Relaxed structures from a DFT study of GaMe3 adsorbed on Si(110), with one H on each top Si atom

They can include metastable forms and reference structures, such as a clean host or a free molecule. Learned potentials proposed many of the starting structures, and made any amorphous part.

A slab (C3GaH33Si60), relaxed in r2SCAN+rVV10 with the first 24 atoms held:
97
Lattice="11.531 0 0 0 10.8715 0 0 0 31" pbc="T T F"
H 0 0.874 5
H 3.844 0.874 5
H 7.687 0.874 5
H 1.922 3.203 5
H 5.766 3.203 5
H 9.609 3.203 5
H 0 6.309 5
H 3.844 6.309 5
H 7.687 6.309 5
H 1.922 8.639 5
H 5.766 8.639 5
H 9.609 8.639 5
Si 0 0 6.214
Si 3.844 0 6.214
Si 7.687 0 6.214
Si 1.922 4.077 6.214
Si 5.766 4.077 6.214
Si 9.609 4.077 6.214
Si 0 5.436 6.214
Si 3.844 5.436 6.214
Si 7.687 5.436 6.214
Si 1.922 9.513 6.214
Si 5.766 9.513 6.214
Si 9.609 9.513 6.214
Si -0.001 1.36 8.129
Si 3.844 1.359 8.129
Si 7.688 1.36 8.127
Si 1.922 2.718 8.127
Si 5.766 2.719 8.13
Si 9.609 2.719 8.129
Si 0 6.795 8.13
Si 3.844 6.795 8.128
Si 7.688 6.795 8.13
Si 1.921 8.153 8.127
Si 5.766 8.153 8.128
Si 9.609 8.153 8.129
Si 1.921 4.079 10.043
Si 5.765 4.079 10.049
Si 9.61 4.078 10.048
Si 3.843 5.437 10.048
Si 1.921 9.512 10.045
Si 5.766 9.511 10.047
Si 0 10.87 10.047
Si 3.844 10.87 10.047
Si 7.688 10.87 10.044
Si -0.001 5.439 10.052
Si 7.688 5.438 10.051
Si 9.61 9.511 10.05
Si 0.001 1.362 11.965
Si 3.844 1.357 11.967
Si 7.686 1.356 11.961
Si 1.925 2.719 11.959
Si 5.765 2.718 11.968
Si 9.607 2.717 11.966
Si 0 6.791 11.98
Si 3.842 6.797 11.968
Si 7.689 6.797 11.973
Si 1.919 8.156 11.966
Si 5.765 8.154 11.968
Si 9.612 8.159 11.977
Si 7.678 0 13.877
Si 1.93 4.077 13.871
Si 5.766 4.085 13.879
Si 9.606 4.078 13.88
Si 0.003 5.414 13.891
Si 3.844 5.428 13.877
Si 7.688 5.426 13.881
Si 1.928 9.516 13.884
Si 5.763 9.52 13.879
Si 9.601 9.528 13.893
Si 0.002 10.856 13.873
Si 3.844 10.866 13.882
H 0.007 0.904 15.072
H 3.845 0.872 15.092
H 7.657 0.891 15.073
H 1.951 3.178 15.062
H 5.764 3.212 15.093
H 9.59 3.189 15.083
H 0.005 6.286 15.106
H 3.84 6.298 15.092
H 7.69 6.297 15.096
H 1.929 8.617 15.074
H 5.766 8.648 15.093
H 9.609 8.644 15.098
H 11.468 3.431 16.749
H 9.273 10.422 16.953
H 2.174 10.616 17.008
H 8.886 1.276 17.109
H 0.897 9.405 17.242
Ga 11.435 0.925 17.365
C 9.526 0.474 17.477
C 0.422 2.817 17.511
H 1.499 2.973 17.452
C 1.258 10.385 17.556
H 9.282 0.318 18.534
H 0.077 3.186 18.482
H 1.529 10.313 18.614

A slab (C3GaH33Si60), relaxed in r2SCAN+rVV10 with the first 24 atoms held:
97
Lattice="11.531 0 0 0 10.8715 0 0 0 31" pbc="T T F"
H 0 0.874 5
H 3.844 0.874 5
H 7.687 0.874 5
H 1.922 3.203 5
H 5.766 3.203 5
H 9.609 3.203 5
H 0 6.309 5
H 3.844 6.309 5
H 7.687 6.309 5
H 1.922 8.639 5
H 5.766 8.639 5
H 9.609 8.639 5
Si 0 0 6.214
Si 3.844 0 6.214
Si 7.687 0 6.214
Si 1.922 4.077 6.214
Si 5.766 4.077 6.214
Si 9.609 4.077 6.214
Si 0 5.436 6.214
Si 3.844 5.436 6.214
Si 7.687 5.436 6.214
Si 1.922 9.513 6.214
Si 5.766 9.513 6.214
Si 9.609 9.513 6.214
Si 0.001 1.358 8.13
Si 3.843 1.359 8.13
Si 7.688 1.359 8.128
Si 1.922 2.718 8.13
Si 5.765 2.717 8.126
Si 9.61 2.717 8.128
Si 0 6.796 8.127
Si 3.843 6.795 8.13
Si 7.688 6.795 8.13
Si 1.922 8.155 8.129
Si 5.765 8.153 8.127
Si 9.61 8.155 8.129
Si 7.687 0 10.047
Si 5.766 4.077 10.042
Si 9.61 4.075 10.047
Si 0.001 5.434 10.042
Si 3.844 5.434 10.049
Si 7.689 5.434 10.048
Si 1.923 9.512 10.049
Si 5.764 9.514 10.043
Si 9.609 9.514 10.049
Si 0.002 0.001 10.052
Si 3.842 0.002 10.052
Si 1.923 4.075 10.051
Si 0.003 1.36 11.974
Si 3.843 1.357 11.977
Si 7.687 1.36 11.966
Si 1.924 2.723 11.978
Si 5.764 2.72 11.96
Si 9.609 2.717 11.967
Si -0.001 6.793 11.958
Si 3.846 6.796 11.97
Si 7.687 6.792 11.968
Si 1.921 8.152 11.969
Si 5.768 8.154 11.959
Si 9.609 8.153 11.968
Si 1.911 4.093 13.896
Si 5.773 4.074 13.878
Si 9.607 4.084 13.878
Si 3.848 5.414 13.877
Si 7.686 5.428 13.883
Si 11.519 5.436 13.873
Si 1.923 9.514 13.882
Si 5.775 9.516 13.869
Si 9.611 9.52 13.879
Si 0.003 10.86 13.883
Si 3.849 10.854 13.888
Si 7.69 10.864 13.876
H 0.004 0.861 15.097
H 3.85 0.854 15.103
H 7.686 0.864 15.091
H 1.917 3.211 15.102
H 5.779 3.168 15.063
H 9.612 3.212 15.092
H 3.857 6.329 15.081
H 7.682 6.3 15.098
H 11.493 6.332 15.065
H 1.919 8.63 15.089
H 5.792 8.62 15.062
H 9.606 8.647 15.093
H 3.929 8.773 16.879
H 1.416 5.089 16.957
H 4.454 3.778 17.127
H 5.869 4.85 17.114
H 1.204 6.849 17.052
Ga 3.703 6.247 17.361
H 5.5 8.12 17.384
C 1.756 5.999 17.454
C 4.424 8.065 17.547
C 4.883 4.687 17.552
H 1.487 5.906 18.512
H 5.032 4.508 18.622
H 4.223 8.4 18.57

A slab (C3GaH33Si60), relaxed in r2SCAN+rVV10 with the first 24 atoms held:
97
Lattice="11.531 0 0 0 10.8715 0 0 0 31" pbc="T T F"
H 0 0.874 5
H 3.844 0.874 5
H 7.687 0.874 5
H 1.922 3.203 5
H 5.766 3.203 5
H 9.609 3.203 5
H 0 6.309 5
H 3.844 6.309 5
H 7.687 6.309 5
H 1.922 8.639 5
H 5.766 8.639 5
H 9.609 8.639 5
Si 0 0 6.214
Si 3.844 0 6.214
Si 7.687 0 6.214
Si 1.922 4.077 6.214
Si 5.766 4.077 6.214
Si 9.609 4.077 6.214
Si 0 5.436 6.214
Si 3.844 5.436 6.214
Si 7.687 5.436 6.214
Si 1.922 9.513 6.214
Si 5.766 9.513 6.214
Si 9.609 9.513 6.214
Si 0 1.358 8.13
Si 3.845 1.359 8.127
Si 7.688 1.358 8.129
Si 1.922 2.717 8.129
Si 5.767 2.717 8.129
Si 9.609 2.717 8.127
Si 0 6.796 8.128
Si 3.845 6.796 8.127
Si 7.688 6.795 8.13
Si 1.922 8.154 8.128
Si 5.766 8.154 8.13
Si 9.609 8.154 8.13
Si 1.922 4.079 10.047
Si 5.767 4.079 10.047
Si 9.61 4.079 10.043
Si 0 5.437 10.047
Si 3.845 5.436 10.044
Si 1.924 9.511 10.048
Si 0.001 10.869 10.049
Si 3.846 10.869 10.042
Si 7.688 10.87 10.048
Si 7.688 5.438 10.051
Si 5.767 9.509 10.053
Si 9.609 9.51 10.052
Si 0.001 1.359 11.967
Si 3.842 1.358 11.958
Si 7.69 1.36 11.966
Si 1.923 2.72 11.967
Si 5.765 2.715 11.965
Si 9.612 2.72 11.958
Si 0.002 6.794 11.968
Si 3.848 6.791 11.965
Si 7.686 6.789 11.979
Si 1.924 8.151 11.968
Si 5.767 8.156 11.98
Si 9.608 8.151 11.974
Si 3.836 -0.001 13.869
Si 1.924 4.082 13.883
Si 5.765 4.091 13.874
Si 9.622 4.075 13.874
Si 0.004 5.428 13.878
Si 3.84 5.432 13.883
Si 7.698 5.417 13.895
Si 1.921 9.52 13.877
Si 5.762 9.533 13.891
Si 9.608 9.523 13.882
Si 0 10.864 13.879
Si 7.69 10.87 13.881
H 0.003 0.865 15.093
H 3.814 0.898 15.059
H 7.702 0.886 15.085
H 1.924 3.206 15.095
H 5.76 3.168 15.071
H 9.647 3.18 15.067
H -0.001 6.299 15.093
H 3.837 6.332 15.072
H 7.691 6.297 15.102
H 1.926 8.65 15.092
H 5.761 8.662 15.106
H 9.607 8.651 15.097
H 5.776 0.628 16.775
H 8.122 4.419 16.951
H 8.432 2.675 17.077
H 3.675 4.417 17.054
H 5.021 5.568 17.186
H 4.217 1.163 17.43
Ga 5.901 3.139 17.36
C 5.298 1.275 17.514
C 7.83 3.5 17.462
C 4.625 4.62 17.553
H 5.601 0.906 18.5
H 8.087 3.627 18.519
H 4.407 4.747 18.618
